Relaxed structures: In0.25Ga0.75As0.125Sb0.875/Al0.25Ga0.75Sb on GaSb(001)

Each layer is strained to the substrate's lattice, and an alloy is one quasirandom cell.

A superlattice of the two layers (Al7As3Ga35In6Sb45), relaxed in r2SCAN:
96
Lattice="8.6394 0 0 0 8.6394 0 0 0 37.0381" pbc="T T T"
In 0.002 4.327 0.78
Ga 4.327 4.296 0.809
In 8.623 8.632 0.807
Ga 4.337 0.029 0.879
Sb 2.244 4.302 2.414
Sb 6.405 4.311 2.414
Sb 2.218 0.021 2.46
Sb 6.425 0.01 2.509
Ga 2.206 6.461 3.922
Ga 2.115 2.184 3.998
Ga 6.551 2.209 4.002
Ga 6.438 6.434 3.967
As 0.01 2.268 5.376
Sb 0.022 6.372 5.402
Sb 4.333 2.173 5.479
Sb 4.3 6.448 5.526
In 8.618 0.103 6.897
Ga 4.338 0.013 6.967
Ga 0.067 4.209 6.959
Ga 4.234 4.28 7.051
As 2.153 4.203 8.402
Sb 2.247 0.092 8.502
Sb 6.467 4.298 8.498
Sb 6.388 0.006 8.587
Ga 2.221 2.275 9.968
In 2.203 6.348 9.964
Ga 6.426 2.183 10.075
Ga 6.415 6.447 10.065
Sb 0.03 2.189 11.436
Sb 8.564 6.46 11.528
Sb 4.298 2.208 11.652
Sb 4.371 6.446 11.757
In 0.019 0.031 13.172
Ga 4.312 0.05 13.223
In 8.622 4.296 13.226
Ga 4.335 4.281 13.294
Sb 6.42 0.048 14.829
Sb 2.23 0.029 14.851
Sb 2.222 4.304 14.868
Sb 6.416 4.284 14.898
Ga 2.193 6.488 16.338
Ga 6.45 6.501 16.319
Ga 2.095 2.166 16.429
Ga 6.549 2.151 16.445
As 0.003 2.163 17.834
Sb 8.634 6.488 17.812
Sb 4.32 2.155 17.905
Sb 4.328 6.49 17.893
Al 8.637 0.112 19.267
Ga 8.633 4.233 19.266
Ga 4.323 0.005 19.416
Ga 4.326 4.32 19.4
Sb 2.128 0.019 20.871
Sb 6.509 0.022 20.885
Sb 2.127 4.306 20.857
Sb 6.51 4.301 20.876
Al 2.156 2.164 22.426
Ga 6.489 2.163 22.435
Al 2.133 6.479 22.391
Ga 6.514 6.479 22.391
Sb 4.333 6.478 23.907
Sb 4.329 2.163 23.957
Sb 8.635 2.161 23.972
Sb 8.633 6.48 23.962
Ga 4.329 4.333 25.468
Ga 8.633 4.325 25.488
Ga 4.329 8.628 25.47
Ga 8.633 8.636 25.49
Sb 2.164 4.33 26.998
Sb 6.478 4.323 27.013
Sb 2.162 8.628 27.004
Sb 6.48 8.636 27.02
Al 2.155 2.164 28.54
Ga 6.483 2.165 28.542
Ga 2.156 6.474 28.54
Ga 6.486 6.474 28.545
Sb 4.329 2.162 30.065
Sb 8.63 2.17 30.097
Sb 0 6.469 30.087
Sb 4.322 6.477 30.058
Ga 4.325 4.321 31.585
Ga 8.635 4.325 31.647
Ga 4.328 8.637 31.579
Al 8.635 8.635 31.636
Sb 2.196 4.322 33.145
Sb 2.2 8.636 33.134
Sb 6.444 4.326 33.157
Sb 6.44 8.631 33.152
Al 2.208 2.152 34.681
Ga 6.429 2.156 34.676
Al 2.224 6.487 34.692
Ga 6.411 6.483 34.699
Sb 8.628 2.151 36.109
Sb 8.632 6.488 36.099
Sb 4.332 2.147 36.304
Sb 4.327 6.496 36.353
